Relaxed surfaces of AcP (Fm-3m)

Miller indices refer to the conventional cell with roughly a = 6.2 Å. A slab's termination, or an adsorbate's site, needn't be the most stable one. Unless it was free, the lattice is the bulk crystal's, which may come from another functional.

A (100) slab (3 Ac and 3 P atoms), relaxed in r2SCAN+rVV10:
6
Lattice="4.4487 0 0 0 4.4487 0 0 0 22.0913" pbc="T T F"
Ac 0 0 7.984
P 2.224 2.224 7.962
P 0 0 11.046
Ac 2.224 2.224 11.046
Ac 0 0 14.108
P 2.224 2.224 14.129

A (100) slab with CO added as an adsorbate (6 Ac, 1 C, 1 O and 6 P atoms), relaxed in r2SCAN+rVV10 with the first 8 atoms held:
14
Lattice="4.4487 4.4487 0 -4.4487 4.4487 0 0 0 22.0913" pbc="T T F"
Ac 0 0 6.734
P -2.224 2.224 6.712
P 2.224 2.224 6.712
Ac 0 4.449 6.734
P 0 0 9.796
Ac -2.224 2.224 9.796
Ac 2.224 2.224 9.796
P 0 4.449 9.796
P -2.224 2.259 12.877
P 2.223 2.259 12.877
Ac 0 4.433 12.879
Ac 0 8.892 12.913
C 0.003 6.949 15.008
O 0.003 5.978 15.623
